Relaxed structures from a DFT study of an adlayer of Me-amd on Al/Rh-terminated RhAl(110)

They can include metastable forms and reference structures, such as a clean host or a free molecule. Learned potentials proposed many of the starting structures, and made any amorphous part.

A slab (Al56C8H18N4Rh56), relaxed in rev-vdW-DF2 with the first 56 atoms held:
142
Lattice="14.6469 0 0 -4.8823 12.0831 0 0 0 27.5" pbc="T T F"
Al 3.662 0 6
Al 10.985 0 6
Rh 1.221 0.863 6
Rh 8.544 0.863 6
Al 6.103 1.726 6
Al 13.426 1.726 6
Rh 3.662 2.589 6
Rh 10.985 2.589 6
Al 1.221 3.452 6
Al 8.544 3.452 6
Rh -1.221 4.315 6
Rh 6.103 4.315 6
Al 3.662 5.178 6
Al 10.985 5.178 6
Rh 1.221 6.042 6
Rh 8.544 6.042 6
Al -1.221 6.905 6
Al 6.103 6.905 6
Rh 3.662 7.768 6
Rh 10.985 7.768 6
Al 1.221 8.631 6
Al 8.544 8.631 6
Rh -1.221 9.494 6
Rh 6.103 9.494 6
Al -3.662 10.357 6
Al 3.662 10.357 6
Rh 1.221 11.22 6
Rh 8.544 11.22 6
Al 0 0 8.114
Al 7.323 0 8.114
Rh 4.882 0.863 8.114
Rh 12.206 0.863 8.114
Al 2.441 1.726 8.114
Al 9.765 1.726 8.114
Rh 0 2.589 8.114
Rh 7.323 2.589 8.114
Al 4.882 3.452 8.114
Al 12.206 3.452 8.114
Rh 2.441 4.315 8.114
Rh 9.765 4.315 8.114
Al 0 5.178 8.114
Al 7.323 5.178 8.114
Rh -2.441 6.042 8.114
Rh 4.882 6.042 8.114
Al 2.441 6.905 8.114
Al 9.765 6.905 8.114
Rh 0 7.768 8.114
Rh 7.323 7.768 8.114
Al -2.441 8.631 8.114
Al 4.882 8.631 8.114
Rh 2.441 9.494 8.114
Rh 9.765 9.494 8.114
Al 0 10.357 8.114
Al 7.323 10.357 8.114
Rh -2.441 11.22 8.114
Rh 4.882 11.22 8.114
Al 11.008 0.008 10.218
Rh 1.214 0.871 10.166
Rh 8.547 0.867 10.17
Al 6.111 1.731 10.22
Al 13.428 1.722 10.232
Rh 3.662 2.589 10.165
Rh 10.985 2.589 10.18
Al 1.213 3.447 10.22
Al 8.543 3.457 10.233
Rh -1.223 4.312 10.17
Rh 6.11 4.307 10.165
Al 3.661 5.185 10.225
Al 10.963 5.17 10.218
Rh 8.539 6.048 10.183
Rh 1.215 6.068 10.205
Al -1.228 6.915 10.225
Al 6.104 6.907 10.234
Rh 3.655 7.77 10.231
Rh 10.992 7.77 10.197
Al 8.544 8.631 10.244
Rh -1.213 9.492 10.231
Rh 6.096 9.492 10.197
Al 3.67 10.346 10.225
Al -3.662 10.354 10.234
Rh 1.226 11.193 10.205
Rh 8.55 11.213 10.183
Al -1.22 12.076 10.225
Al 1.221 8.631 10.305
Rh 4.881 0.895 12.208
Rh 12.225 0.864 12.241
Rh -0.005 2.572 12.241
Rh 7.329 2.606 12.241
Rh 2.442 4.282 12.208
Rh 9.746 4.314 12.241
Rh 4.902 6.02 12.209
Rh 12.176 5.987 12.19
Rh -2.46 11.24 12.21
Rh 4.913 11.275 12.19
Al 7.315 0.062 12.336
Al 0.009 5.116 12.336
Rh -0.037 7.666 12.29
Rh 7.309 7.776 12.258
Rh 9.78 9.485 12.258
Rh 2.479 9.595 12.29
Al 2.426 1.722 12.389
Al 9.772 1.756 12.408
Al 12.198 3.423 12.408
Al 4.897 3.456 12.388
Al 7.322 5.186 12.427
Al 9.741 6.911 12.407
Al 7.348 10.35 12.406
Al -4.88 12.075 12.427
Al 2.416 6.895 12.534
Al 4.885 8.599 12.511
Al -2.442 8.662 12.513
Al 0.026 10.366 12.535
H -2.164 6.263 14.238
N -1.225 8.17 14.232
N 3.672 9.089 14.231
H 4.607 10.998 14.237
N 2.708 6.997 14.482
N -0.26 10.261 14.484
H 5.242 0.171 14.604
H 2.092 5.004 14.6
C -1.719 6.985 14.957
C 3.269 8.055 15.032
C -0.817 9.202 15.033
C 4.168 10.273 14.956
C 2.432 5.805 15.282
C 0.022 11.451 15.285
H -0.901 6.448 15.468
H 3.352 10.807 15.473
H -2.516 7.229 15.678
H 4.97 10.029 15.672
H 3.329 5.432 15.801
H -0.872 11.824 15.809
H 1.626 5.979 16.017
H 0.831 11.274 16.015
C 3.536 8.116 16.512
C -1.072 9.136 16.515
H 4.62 8.049 16.703
H -2.155 9.201 16.716
H -0.723 8.182 16.934
H 3.192 9.069 16.937
H 3.044 7.3 17.047
H -0.578 9.951 17.049

A slab (Al56C8H18N4Rh56), relaxed in rev-vdW-DF2 with the first 56 atoms held:
142
Lattice="14.6469 0 0 -4.8823 12.0831 0 0 0 27.5" pbc="T T F"
Al 3.662 0 6
Al 10.985 0 6
Rh 1.221 0.863 6
Rh 8.544 0.863 6
Al 6.103 1.726 6
Al 13.426 1.726 6
Rh 3.662 2.589 6
Rh 10.985 2.589 6
Al 1.221 3.452 6
Al 8.544 3.452 6
Rh -1.221 4.315 6
Rh 6.103 4.315 6
Al 3.662 5.178 6
Al 10.985 5.178 6
Rh 1.221 6.042 6
Rh 8.544 6.042 6
Al -1.221 6.905 6
Al 6.103 6.905 6
Rh 3.662 7.768 6
Rh 10.985 7.768 6
Al 1.221 8.631 6
Al 8.544 8.631 6
Rh -1.221 9.494 6
Rh 6.103 9.494 6
Al -3.662 10.357 6
Al 3.662 10.357 6
Rh 1.221 11.22 6
Rh 8.544 11.22 6
Al 0 0 8.114
Al 7.323 0 8.114
Rh 4.882 0.863 8.114
Rh 12.206 0.863 8.114
Al 2.441 1.726 8.114
Al 9.765 1.726 8.114
Rh 0 2.589 8.114
Rh 7.323 2.589 8.114
Al 4.882 3.452 8.114
Al 12.206 3.452 8.114
Rh 2.441 4.315 8.114
Rh 9.765 4.315 8.114
Al 0 5.178 8.114
Al 7.323 5.178 8.114
Rh -2.441 6.042 8.114
Rh 4.882 6.042 8.114
Al 2.441 6.905 8.114
Al 9.765 6.905 8.114
Rh 0 7.768 8.114
Rh 7.323 7.768 8.114
Al -2.441 8.631 8.114
Al 4.882 8.631 8.114
Rh 2.441 9.494 8.114
Rh 9.765 9.494 8.114
Al 0 10.357 8.114
Al 7.323 10.357 8.114
Rh -2.441 11.22 8.114
Rh 4.882 11.22 8.114
Rh 1.217 0.87 10.159
Rh 8.55 0.873 10.191
Al 6.098 1.723 10.204
Al 13.422 1.719 10.223
Rh 3.663 2.591 10.172
Rh 10.983 2.594 10.232
Al 8.552 3.448 10.233
Al 1.23 3.458 10.217
Rh -1.226 4.305 10.189
Rh 6.099 4.324 10.173
Al 3.66 5.187 10.234
Al 10.964 5.154 10.246
Rh 8.558 6.027 10.192
Rh 1.212 6.068 10.189
Al -1.224 6.913 10.226
Al 6.098 6.915 10.236
Rh 3.658 7.772 10.182
Rh 10.992 7.766 10.194
Al 8.548 8.628 10.239
Rh -1.214 9.487 10.232
Rh 6.1 9.498 10.182
Al -3.665 10.35 10.23
Al 3.668 10.361 10.236
Rh 1.214 11.213 10.199
Rh 8.556 11.201 10.17
Al -1.226 12.076 10.222
Al 6.106 12.076 10.228
Al 1.212 8.633 10.269
Rh 12.221 0.826 12.206
Rh 4.88 0.884 12.209
Rh 0.031 2.577 12.208
Rh 7.269 2.601 12.195
Rh 2.457 4.314 12.236
Rh 12.191 6.004 12.189
Rh 4.866 6.058 12.244
Rh 7.316 7.787 12.24
Rh 2.466 9.5 12.241
Rh -2.47 11.239 12.205
Rh 9.653 4.338 12.311
Al 0.041 5.135 12.329
Rh -0.009 7.669 12.307
Rh 9.776 9.478 12.258
Rh 4.896 11.237 12.253
Al 7.354 0.005 12.356
Al 2.441 1.73 12.385
Al 4.86 3.476 12.402
Al 7.276 5.234 12.37
Al 2.437 6.905 12.436
Al 9.746 6.907 12.414
Al 4.892 8.647 12.432
Al 7.334 10.354 12.435
Al 9.765 12.063 12.394
Al 9.799 1.716 12.498
Al 12.219 3.434 12.509
Al -2.449 8.659 12.495
Al 0.02 10.358 12.489
H 7.63 2.816 14.231
N 9.744 3.05 14.221
H -2.091 6.247 14.225
N -1.201 8.178 14.209
N -0.274 10.286 14.437
H 5.168 0.215 14.503
N 12.038 3.254 14.47
H -0.523 3.183 14.584
C -1.687 6.996 14.943
C 8.465 2.963 14.951
C 10.857 3.056 15.017
C -0.838 9.237 14.997
C -0.031 11.503 15.208
C 13.256 3.092 15.263
H 8.245 3.898 15.494
H -0.866 6.496 15.487
H 8.429 2.105 15.642
H -2.511 7.234 15.636
H 13.32 2.099 15.736
H -0.937 11.868 15.717
H 0.785 11.367 15.938
H -1.296 3.875 16.035
C 10.718 2.752 16.484
C -1.16 9.213 16.466
H 10.43 1.695 16.62
H -2.252 9.265 16.612
H 9.933 3.365 16.945
H -0.811 8.281 16.931
H 11.652 2.922 17.025
H -0.703 10.053 16.994

A slab (Al56C12H27N6Rh56), relaxed in rev-vdW-DF2 with the first 56 atoms held:
157
Lattice="14.6469 0 0 -4.8823 12.0831 0 0 0 27.5" pbc="T T F"
Al 3.662 0 6
Al 10.985 0 6
Rh 1.221 0.863 6
Rh 8.544 0.863 6
Al 6.103 1.726 6
Al 13.426 1.726 6
Rh 3.662 2.589 6
Rh 10.985 2.589 6
Al 1.221 3.452 6
Al 8.544 3.452 6
Rh -1.221 4.315 6
Rh 6.103 4.315 6
Al 3.662 5.178 6
Al 10.985 5.178 6
Rh 1.221 6.042 6
Rh 8.544 6.042 6
Al -1.221 6.905 6
Al 6.103 6.905 6
Rh 3.662 7.768 6
Rh 10.985 7.768 6
Al 1.221 8.631 6
Al 8.544 8.631 6
Rh -1.221 9.494 6
Rh 6.103 9.494 6
Al -3.662 10.357 6
Al 3.662 10.357 6
Rh 1.221 11.22 6
Rh 8.544 11.22 6
Al 0 0 8.114
Al 7.323 0 8.114
Rh 4.882 0.863 8.114
Rh 12.206 0.863 8.114
Al 2.441 1.726 8.114
Al 9.765 1.726 8.114
Rh 0 2.589 8.114
Rh 7.323 2.589 8.114
Al 4.882 3.452 8.114
Al 12.206 3.452 8.114
Rh 2.441 4.315 8.114
Rh 9.765 4.315 8.114
Al 0 5.178 8.114
Al 7.323 5.178 8.114
Rh -2.441 6.042 8.114
Rh 4.882 6.042 8.114
Al 2.441 6.905 8.114
Al 9.765 6.905 8.114
Rh 0 7.768 8.114
Rh 7.323 7.768 8.114
Al -2.441 8.631 8.114
Al 4.882 8.631 8.114
Rh 2.441 9.494 8.114
Rh 9.765 9.494 8.114
Al 0 10.357 8.114
Al 7.323 10.357 8.114
Rh -2.441 11.22 8.114
Rh 4.882 11.22 8.114
Al 11.006 0.007 10.211
Rh 1.219 0.867 10.157
Rh 8.549 0.877 10.184
Al 6.093 1.721 10.201
Al 13.426 1.721 10.217
Rh 3.661 2.588 10.162
Rh 10.984 2.6 10.232
Al 1.221 3.453 10.201
Al 8.551 3.454 10.232
Rh -1.231 4.31 10.184
Rh 6.105 4.313 10.161
Al 3.659 5.189 10.22
Al 10.959 5.161 10.243
Rh 8.553 6.035 10.197
Rh 1.214 6.072 10.198
Al -1.229 6.918 10.215
Al 6.098 6.916 10.23
Rh 3.65 7.776 10.226
Rh 10.986 7.771 10.196
Al 8.542 8.631 10.244
Rh -1.216 9.491 10.226
Rh 6.09 9.502 10.199
Al -3.661 10.351 10.232
Al 3.67 10.352 10.23
Rh 1.225 11.191 10.203
Rh 8.559 11.202 10.171
Al -1.223 12.073 10.222
Al 1.22 8.633 10.302
Rh 12.237 0.848 12.207
Rh 4.867 0.884 12.208
Rh 0.027 2.576 12.201
Rh 7.267 2.606 12.194
Rh 2.439 4.292 12.202
Rh 4.878 6.04 12.209
Rh 12.176 6.012 12.182
Rh -2.46 11.236 12.21
Rh 4.91 11.298 12.206
Al 7.305 0.052 12.317
Rh 9.65 4.354 12.313
Al 0.021 5.136 12.301
Rh -0.04 7.679 12.284
Rh 7.296 7.8 12.255
Rh 9.776 9.487 12.262
Rh 2.473 9.595 12.297
Al 2.434 1.721 12.39
Al 4.857 3.466 12.378
Al 7.272 5.24 12.37
Al 9.732 6.924 12.421
Al 7.345 10.365 12.408
Al -4.872 12.073 12.397
Al 9.806 1.762 12.477
Al 12.228 3.447 12.514
Al 4.87 8.61 12.513
Al -2.447 8.67 12.512
Al 0.014 10.364 12.544
Al 2.404 6.896 12.553
N 9.753 3.09 14.239
H -2.139 6.244 14.222
N -1.211 8.155 14.239
H 7.646 2.835 14.251
N 3.611 9.112 14.258
H 4.566 11.006 14.26
N 12.048 3.295 14.481
N 2.642 7.022 14.509
N -0.244 10.242 14.5
H 5.25 0.151 14.618
H -0.516 3.225 14.593
H 2.006 5.039 14.633
C 8.476 3.009 14.969
C 10.865 3.106 15.031
C -1.712 6.968 14.951
C -0.806 9.182 15.044
C 4.113 10.292 14.981
C 3.2 8.083 15.057
C 13.265 3.141 15.275
C 2.348 5.84 15.314
C 0.03 11.432 15.301
H 8.246 3.955 15.49
H -0.899 6.436 15.477
H 3.297 10.837 15.49
H 8.446 2.17 15.685
H -2.524 7.205 15.66
H 4.906 10.042 15.706
H 13.332 2.152 15.756
H 3.237 5.458 15.841
H -0.867 11.806 15.82
H -1.288 3.931 16.041
H 1.541 6.029 16.045
H 0.836 11.257 16.036
C 10.728 2.833 16.506
C 3.451 8.15 16.541
C -1.077 9.116 16.524
H 10.426 1.785 16.669
H 4.534 8.085 16.744
H -2.161 9.188 16.713
H -0.737 8.16 16.947
H 11.667 3.002 17.039
H 9.954 3.469 16.957
H 3.101 9.104 16.958
H 2.954 7.336 17.074
H -0.582 9.928 17.064

A slab (Al56C12H27N6Rh56), relaxed in rev-vdW-DF2 with the first 56 atoms held:
157
Lattice="14.6469 0 0 -4.8823 12.0831 0 0 0 27.5" pbc="T T F"
Al 3.662 0 6
Al 10.985 0 6
Rh 1.221 0.863 6
Rh 8.544 0.863 6
Al 6.103 1.726 6
Al 13.426 1.726 6
Rh 3.662 2.589 6
Rh 10.985 2.589 6
Al 1.221 3.452 6
Al 8.544 3.452 6
Rh -1.221 4.315 6
Rh 6.103 4.315 6
Al 3.662 5.178 6
Al 10.985 5.178 6
Rh 1.221 6.042 6
Rh 8.544 6.042 6
Al -1.221 6.905 6
Al 6.103 6.905 6
Rh 3.662 7.768 6
Rh 10.985 7.768 6
Al 1.221 8.631 6
Al 8.544 8.631 6
Rh -1.221 9.494 6
Rh 6.103 9.494 6
Al -3.662 10.357 6
Al 3.662 10.357 6
Rh 1.221 11.22 6
Rh 8.544 11.22 6
Al 0 0 8.114
Al 7.323 0 8.114
Rh 4.882 0.863 8.114
Rh 12.206 0.863 8.114
Al 2.441 1.726 8.114
Al 9.765 1.726 8.114
Rh 0 2.589 8.114
Rh 7.323 2.589 8.114
Al 4.882 3.452 8.114
Al 12.206 3.452 8.114
Rh 2.441 4.315 8.114
Rh 9.765 4.315 8.114
Al 0 5.178 8.114
Al 7.323 5.178 8.114
Rh -2.441 6.042 8.114
Rh 4.882 6.042 8.114
Al 2.441 6.905 8.114
Al 9.765 6.905 8.114
Rh 0 7.768 8.114
Rh 7.323 7.768 8.114
Al -2.441 8.631 8.114
Al 4.882 8.631 8.114
Rh 2.441 9.494 8.114
Rh 9.765 9.494 8.114
Al 0 10.357 8.114
Al 7.323 10.357 8.114
Rh -2.441 11.22 8.114
Rh 4.882 11.22 8.114
Al 3.654 0.004 10.214
Al 10.976 0.002 10.227
Rh 1.206 0.885 10.232
Rh 8.521 0.898 10.192
Al 6.104 1.735 10.243
Rh 3.655 2.59 10.242
Rh 10.982 2.591 10.174
Rh -1.202 4.287 10.186
Rh 6.114 4.301 10.225
Al 3.666 5.172 10.22
Al 10.993 5.182 10.229
Rh 1.234 6.022 10.184
Rh 8.537 6.031 10.205
Al -1.218 6.899 10.228
Al 6.118 6.91 10.21
Rh 3.654 7.781 10.166
Rh 10.991 7.767 10.166
Al 1.218 8.629 10.228
Al 8.546 8.633 10.209
Rh -1.217 9.487 10.166
Rh 6.098 9.498 10.165
Al -3.675 10.358 10.215
Al 3.66 10.364 10.227
Rh 1.223 11.213 10.162
Rh 8.55 11.238 10.205
Al 13.431 1.722 10.269
Al 1.228 3.448 10.288
Al 8.533 3.462 10.274
Rh 4.913 0.811 12.201
Rh 12.148 0.874 12.236
Rh 9.805 4.321 12.235
Rh -2.428 6.051 12.237
Rh 4.891 6.111 12.174
Rh -0.011 7.777 12.238
Rh 7.334 7.788 12.212
Rh 2.44 9.502 12.242
Rh 9.753 9.485 12.213
Rh -2.452 11.175 12.186
Rh 4.866 11.223 12.234
Rh 2.453 4.424 12.295
Al 7.292 10.349 12.346
Al 2.413 1.716 12.448
Al 9.754 1.719 12.39
Rh -0.041 2.63 12.376
Rh 7.319 2.578 12.391
Al 4.88 3.464 12.417
Al 12.193 3.479 12.387
Al -0.004 5.218 12.368
Al 9.793 6.923 12.359
Al 2.415 6.967 12.369
Al -2.449 8.615 12.403
Al 4.88 8.669 12.391
Al 0.007 10.328 12.365
Al 2.454 12.057 12.358
Al 14.631 0.007 12.576
Al 7.322 5.18 12.583
N 3.738 3.85 14.187
N 2.982 1.667 14.35
H 4.529 5.814 14.253
H -2.358 11.706 14.397
N 14.304 0.153 14.493
N -0.076 2.455 14.509
N 7.344 2.751 14.528
N 7.524 5.061 14.514
H 7.458 7.147 14.544
H 9.442 10.149 14.553
H 6.41 0.907 14.843
H 0.91 4.272 14.802
C 3.464 2.745 14.942
C 4.127 5.048 14.951
C 2.882 0.41 15.094
H 8.139 0.908 15.241
C -0.337 1.328 15.154
C 7.548 3.89 15.178
C 9.267 10.997 15.246
C 7.214 1.514 15.29
C 0.126 3.671 15.288
H -0.79 4.294 15.316
C 7.637 6.313 15.253
H 3.857 0.082 15.489
H 3.258 5.501 15.459
H 4.925 4.845 15.683
H 8.642 6.471 15.685
H 8.252 10.867 15.663
H 2.15 0.471 15.915
H 6.881 6.405 16.053
H 10.007 10.902 16.061
H 6.959 1.675 16.349
H 0.45 3.476 16.323
C 3.76 2.76 16.419
C 13.992 1.342 16.635
H 4.844 2.849 16.592
C 7.843 3.897 16.664
H 13.363 0.486 16.901
H 3.41 1.851 16.914
H 13.454 2.256 16.912
H 3.281 3.626 16.898
H 8.431 4.782 16.931
H 8.417 3.011 16.959
H 0.255 1.287 17.255
H 6.923 3.922 17.273

A slab (Al56C12H27N6Rh56), relaxed in rev-vdW-DF2 with the first 56 atoms held:
157
Lattice="14.6469 0 0 -4.8823 12.0831 0 0 0 27.5" pbc="T T F"
Al 3.662 0 6
Al 10.985 0 6
Rh 1.221 0.863 6
Rh 8.544 0.863 6
Al 6.103 1.726 6
Al 13.426 1.726 6
Rh 3.662 2.589 6
Rh 10.985 2.589 6
Al 1.221 3.452 6
Al 8.544 3.452 6
Rh -1.221 4.315 6
Rh 6.103 4.315 6
Al 3.662 5.178 6
Al 10.985 5.178 6
Rh 1.221 6.042 6
Rh 8.544 6.042 6
Al -1.221 6.905 6
Al 6.103 6.905 6
Rh 3.662 7.768 6
Rh 10.985 7.768 6
Al 1.221 8.631 6
Al 8.544 8.631 6
Rh -1.221 9.494 6
Rh 6.103 9.494 6
Al -3.662 10.357 6
Al 3.662 10.357 6
Rh 1.221 11.22 6
Rh 8.544 11.22 6
Al 0 0 8.114
Al 7.323 0 8.114
Rh 4.882 0.863 8.114
Rh 12.206 0.863 8.114
Al 2.441 1.726 8.114
Al 9.765 1.726 8.114
Rh 0 2.589 8.114
Rh 7.323 2.589 8.114
Al 4.882 3.452 8.114
Al 12.206 3.452 8.114
Rh 2.441 4.315 8.114
Rh 9.765 4.315 8.114
Al 0 5.178 8.114
Al 7.323 5.178 8.114
Rh -2.441 6.042 8.114
Rh 4.882 6.042 8.114
Al 2.441 6.905 8.114
Al 9.765 6.905 8.114
Rh 0 7.768 8.114
Rh 7.323 7.768 8.114
Al -2.441 8.631 8.114
Al 4.882 8.631 8.114
Rh 2.441 9.494 8.114
Rh 9.765 9.494 8.114
Al 0 10.357 8.114
Al 7.323 10.357 8.114
Rh -2.441 11.22 8.114
Rh 4.882 11.22 8.114
Al 3.657 0.006 10.22
Rh 1.21 0.878 10.225
Rh 8.526 0.891 10.186
Rh 3.669 2.588 10.242
Rh 10.988 2.587 10.174
Al 1.22 3.444 10.243
Rh -1.198 4.28 10.192
Rh 6.118 4.293 10.232
Al 3.669 5.175 10.214
Al 10.995 5.176 10.227
Rh 1.218 6.048 10.161
Rh 8.539 6.024 10.205
Al -1.219 6.898 10.227
Al 6.116 6.904 10.215
Rh 3.658 7.775 10.166
Rh 10.99 7.764 10.165
Al 1.223 8.633 10.228
Al 8.542 8.629 10.209
Rh -1.213 9.481 10.166
Rh 6.097 9.494 10.166
Al -3.676 10.351 10.21
Al 3.659 10.363 10.228
Rh 1.208 11.239 10.184
Rh 8.551 11.231 10.205
Al 6.095 12.079 10.229
Al 6.096 1.73 10.288
Al 13.437 1.716 10.274
Al 8.54 3.456 10.269
Rh 12.166 0.858 12.236
Rh 9.823 4.305 12.236
Rh 2.41 4.368 12.2
Rh -2.425 6.038 12.234
Rh 4.894 6.087 12.186
Rh 0.001 7.76 12.242
Rh 7.335 7.777 12.213
Rh 2.452 9.484 12.238
Rh 9.754 9.474 12.212
Rh -2.45 11.151 12.174
Rh 4.869 11.211 12.237
Rh 4.871 0.755 12.295
Al 9.797 6.913 12.345
Al 2.444 1.715 12.418
Al 9.777 1.7 12.386
Rh 7.365 2.549 12.375
Rh 0.006 2.601 12.39
Al 4.911 3.463 12.448
Al 12.217 3.459 12.391
Al -0.013 5.205 12.358
Al 2.434 6.934 12.365
Al -2.439 8.593 12.392
Al 4.89 8.646 12.403
Al 0.026 10.295 12.369
Al 7.295 10.339 12.359
Al 2.446 12.044 12.368
Al 0.001 -0.001 12.585
Al 7.34 5.172 12.576
N 3.587 1.329 14.188
N 4.345 3.511 14.35
H -2.092 11.45 14.255
H 4.799 5.556 14.396
N 14.445 0.121 14.516
N -0.012 2.431 14.528
N 7.404 2.724 14.509
N 7.67 5.026 14.492
H 7.646 7.113 14.552
H 9.617 10.118 14.551
H 6.422 0.906 14.805
H 0.942 4.265 14.834
C 3.865 2.433 14.943
C 3.198 0.131 14.952
C 4.447 4.767 15.094
C -0.219 1.293 15.179
C 7.667 3.851 15.153
H -0.784 4.284 15.24
C 7.824 6.265 15.245
H 8.123 0.887 15.315
C 7.207 1.508 15.289
C 0.134 3.668 15.287
C 9.443 10.955 15.258
H 3.473 5.094 15.495
H -0.815 11.757 15.456
H 2.404 0.335 15.688
H 8.841 6.397 15.658
H 8.438 10.804 15.692
H 5.184 4.708 15.911
H 7.087 6.358 16.062
H 10.2 10.861 16.058
H 6.884 1.703 16.324
H 0.393 3.506 16.345
C 3.577 2.416 16.421
H 2.493 2.333 16.602
C 7.991 3.837 16.633
C -0.508 1.286 16.666
H 13.52 0.42 16.926
H 4.053 1.547 16.896
H 8.532 2.924 16.907
H 3.934 3.323 16.916
H 8.618 4.695 16.897
H 13.599 2.189 16.972
H 0.413 1.219 17.27
H 7.082 3.889 17.256

A slab (Al56C16H36N8Rh56), relaxed in rev-vdW-DF2 with the first 56 atoms held:
172
Lattice="14.6469 0 0 -4.8823 12.0831 0 0 0 27.5" pbc="T T F"
Al 3.662 0 6
Al 10.985 0 6
Rh 1.221 0.863 6
Rh 8.544 0.863 6
Al 6.103 1.726 6
Al 13.426 1.726 6
Rh 3.662 2.589 6
Rh 10.985 2.589 6
Al 1.221 3.452 6
Al 8.544 3.452 6
Rh -1.221 4.315 6
Rh 6.103 4.315 6
Al 3.662 5.178 6
Al 10.985 5.178 6
Rh 1.221 6.042 6
Rh 8.544 6.042 6
Al -1.221 6.905 6
Al 6.103 6.905 6
Rh 3.662 7.768 6
Rh 10.985 7.768 6
Al 1.221 8.631 6
Al 8.544 8.631 6
Rh -1.221 9.494 6
Rh 6.103 9.494 6
Al -3.662 10.357 6
Al 3.662 10.357 6
Rh 1.221 11.22 6
Rh 8.544 11.22 6
Al 0 0 8.114
Al 7.323 0 8.114
Rh 4.882 0.863 8.114
Rh 12.206 0.863 8.114
Al 2.441 1.726 8.114
Al 9.765 1.726 8.114
Rh 0 2.589 8.114
Rh 7.323 2.589 8.114
Al 4.882 3.452 8.114
Al 12.206 3.452 8.114
Rh 2.441 4.315 8.114
Rh 9.765 4.315 8.114
Al 0 5.178 8.114
Al 7.323 5.178 8.114
Rh -2.441 6.042 8.114
Rh 4.882 6.042 8.114
Al 2.441 6.905 8.114
Al 9.765 6.905 8.114
Rh 0 7.768 8.114
Rh 7.323 7.768 8.114
Al -2.441 8.631 8.114
Al 4.882 8.631 8.114
Rh 2.441 9.494 8.114
Rh 9.765 9.494 8.114
Al 0 10.357 8.114
Al 7.323 10.357 8.114
Rh -2.441 11.22 8.114
Rh 4.882 11.22 8.114
Rh 1.233 0.868 10.194
Rh 8.548 0.869 10.24
Al 6.096 1.717 10.239
Rh 3.662 2.568 10.221
Rh 11.003 2.568 10.23
Al 1.238 3.439 10.25
Al 8.556 3.452 10.214
Rh -1.225 4.304 10.192
Rh 6.1 4.325 10.161
Al 3.667 5.167 10.244
Al 10.999 5.178 10.214
Rh 1.244 6.007 10.172
Rh 8.542 6.047 10.166
Al -1.224 6.904 10.207
Al 6.113 6.912 10.225
Rh 3.673 7.756 10.162
Rh 10.979 7.767 10.164
Al 1.202 8.626 10.207
Al 8.539 8.632 10.224
Rh -1.213 9.504 10.197
Rh 6.087 9.517 10.181
Al -3.669 10.35 10.216
Al 3.657 10.368 10.218
Rh 1.211 11.232 10.222
Rh 8.518 11.244 10.177
Al 10.976 0.011 10.29
Al 13.415 1.729 10.256
Al -1.209 12.081 10.278
Rh 0.009 2.593 12.21
Rh 7.297 2.648 12.198
Rh 9.786 4.361 12.188
Rh -2.435 6.053 12.213
Rh 4.905 6.055 12.236
Rh -0.018 7.751 12.203
Rh 7.34 7.764 12.239
Rh 2.431 9.434 12.172
Rh 9.745 9.478 12.226
Rh -2.482 11.203 12.216
Al 4.877 3.475 12.306
Al -0.009 5.203 12.328
Al 2.428 6.904 12.315
Rh 4.87 11.123 12.29
Al 9.756 12.041 12.31
Rh 12.244 0.828 12.382
Rh 4.901 0.872 12.382
Rh 2.428 4.34 12.356
Al 7.335 5.217 12.372
Al 9.772 6.919 12.414
Al -2.468 8.612 12.362
Al 4.92 8.587 12.368
Al 7.324 10.318 12.369
Al 2.453 12.072 12.414
Al 9.791 1.75 12.456
Al 2.451 1.726 12.607
Al 12.222 3.452 12.619
Al -0.012 10.352 12.601
N 3.625 11.674 14.201
H 2.799 9.727 14.267
N 9.244 1.78 14.367
H 9.639 3.835 14.418
N 5.022 0.7 14.529
N 12.297 0.98 14.526
N 1.995 1.916 14.504
N 12.53 3.287 14.547
N 2.418 4.192 14.501
N -0.134 10.484 14.546
H -2.108 5.372 14.613
H -0.241 8.401 14.587
H -2.986 11.914 14.6
H 6.291 2.35 14.742
H 3.601 5.892 14.774
H 6.422 11.245 14.803
C 8.809 0.683 14.961
C 3.266 10.462 14.956
H 4.592 2.694 15.099
C 9.332 3.031 15.119
C 5.383 1.933 15.215
C 12.513 2.105 15.193
C 2.087 3.091 15.158
H 1.897 6.124 15.224
H 8.137 11.196 15.249
C -0.018 11.652 15.206
C 1.688 0.702 15.251
C 12.678 4.521 15.308
C 2.737 5.4 15.251
C -0.279 9.247 15.302
C 7.228 11.827 15.277
H 4.158 9.977 15.392
H 0.622 0.636 15.54
H 8.361 3.325 15.552
H 2.528 10.658 15.749
H -0.964 4.635 15.757
H -1.247 9.177 15.833
H 10.091 2.991 15.917
H 0.538 9.092 16.031
H 11.918 4.628 16.103
H 2.308 0.59 16.155
H 5.592 1.809 16.29
H 3.006 5.207 16.301
H 6.946 11.988 16.33
C 8.62 0.63 16.456
C 1.811 3.129 16.647
H 7.556 0.529 16.718
C 12.744 2.078 16.693
C -0.111 11.613 16.718
H 9.004 1.53 16.944
H 1.116 2.332 16.931
H 1.372 4.088 16.947
H 4.26 11.839 16.874
H 13.341 1.205 16.986
H 13.271 2.978 17.025
H -0.927 10.94 17.014
H 4.571 0.511 17.159
H 2.736 2.985 17.231
H 0.808 11.21 17.176
H 11.795 2.029 17.252
